Relaxed structures: I4/mmm Sr2ZnN2(001) on I-43m Ca4Al6O13(100)

5 cells of Sr2ZnN2(001) on 1 of Ca4Al6O13(100), with [120] along [001]; the film is strained by +2.3% and +2.3% in the plane and −0.7% along its normal. The learned potential PET-MAD placed the film on the substrate, for up to three pairs of terminations. DFT then relaxed up to 6 Å on each side of the interface, with the rest of the substrate held and the rest of the film rigid, and the same atoms of each slab alone.

The strained slab of I4/mmm Sr2ZnN2(001) alone (40 N, 40 Sr and 20 Zn atoms), relaxed in r2SCAN+rVV10:
100
Lattice="8.7841 0 0 0 8.7841 0 0 0 38.4" pbc="T T F"
Sr 7.293 1.305 7.668
Sr 2.022 3.062 7.668
Sr 5.536 4.819 7.668
Sr 0.265 6.575 7.668
Sr 3.779 8.332 7.668
N 1.141 0.426 7.871
N 4.655 2.183 7.871
N 8.168 3.94 7.871
N 2.898 5.696 7.871
N 6.412 7.453 7.871
Zn 1.142 0.427 9.695
Zn 4.655 2.183 9.695
Zn 8.169 3.94 9.695
Zn 2.899 5.697 9.695
Zn 6.412 7.454 9.695
N 1.141 0.427 11.515
N 4.655 2.184 11.515
N 8.168 3.94 11.515
N 2.898 5.697 11.515
N 6.412 7.454 11.515
Sr 7.291 1.306 11.704
Sr 2.021 3.062 11.704
Sr 5.534 4.819 11.704
Sr 0.264 6.576 11.704
Sr 3.778 8.333 11.704
Sr 1.142 0.428 14.014
Sr 4.656 2.185 14.014
Sr 8.17 3.942 14.014
Sr 2.899 5.698 14.014
Sr 6.413 7.455 14.014
N 7.29 1.305 14.201
N 2.02 3.061 14.201
N 5.534 4.818 14.201
N 0.263 6.575 14.201
N 3.777 8.332 14.201
Zn 7.291 1.306 16.026
Zn 2.021 3.062 16.026
Zn 5.534 4.819 16.026
Zn 0.264 6.576 16.026
Zn 3.778 8.333 16.026
N 7.292 1.305 17.853
N 2.021 3.062 17.853
N 5.535 4.819 17.853
N 0.265 6.576 17.853
N 3.778 8.332 17.853
Sr 1.143 0.428 18.038
Sr 4.657 2.185 18.038
Sr 8.17 3.942 18.038
Sr 2.9 5.698 18.038
Sr 6.414 7.455 18.038
Sr 7.291 1.306 20.359
Sr 2.021 3.063 20.359
Sr 5.535 4.82 20.359
Sr 0.264 6.577 20.359
Sr 3.778 8.334 20.359
N 1.142 0.426 20.546
N 4.655 2.183 20.546
N 8.169 3.94 20.546
N 2.898 5.697 20.546
N 6.412 7.454 20.546
Zn 1.142 0.427 22.371
Zn 4.656 2.184 22.371
Zn 8.17 3.941 22.371
Zn 2.899 5.698 22.371
Zn 6.413 7.454 22.371
N 1.143 0.427 24.198
N 4.657 2.184 24.198
N 8.17 3.941 24.198
N 2.9 5.697 24.198
N 6.413 7.454 24.198
Sr 7.292 1.306 24.383
Sr 2.022 3.063 24.383
Sr 5.535 4.82 24.383
Sr 0.265 6.577 24.383
Sr 3.778 8.334 24.383
Sr 1.14 0.427 26.698
Sr 4.653 2.184 26.698
Sr 8.167 3.941 26.698
Sr 2.897 5.697 26.698
Sr 6.41 7.454 26.698
N 7.291 1.303 26.873
N 2.021 3.06 26.873
N 5.534 4.817 26.873
N 0.264 6.574 26.873
N 3.778 8.331 26.873
Zn 7.295 1.304 28.697
Zn 2.025 3.061 28.697
Zn 5.539 4.818 28.697
Zn 0.268 6.575 28.697
Zn 3.782 8.332 28.697
N 7.299 1.303 30.518
N 2.028 3.06 30.518
N 5.542 4.817 30.518
N 0.272 6.573 30.518
N 3.785 8.33 30.518
Sr 1.152 0.427 30.775
Sr 4.666 2.183 30.775
Sr 8.179 3.94 30.775
Sr 2.909 5.697 30.775
Sr 6.422 7.454 30.775
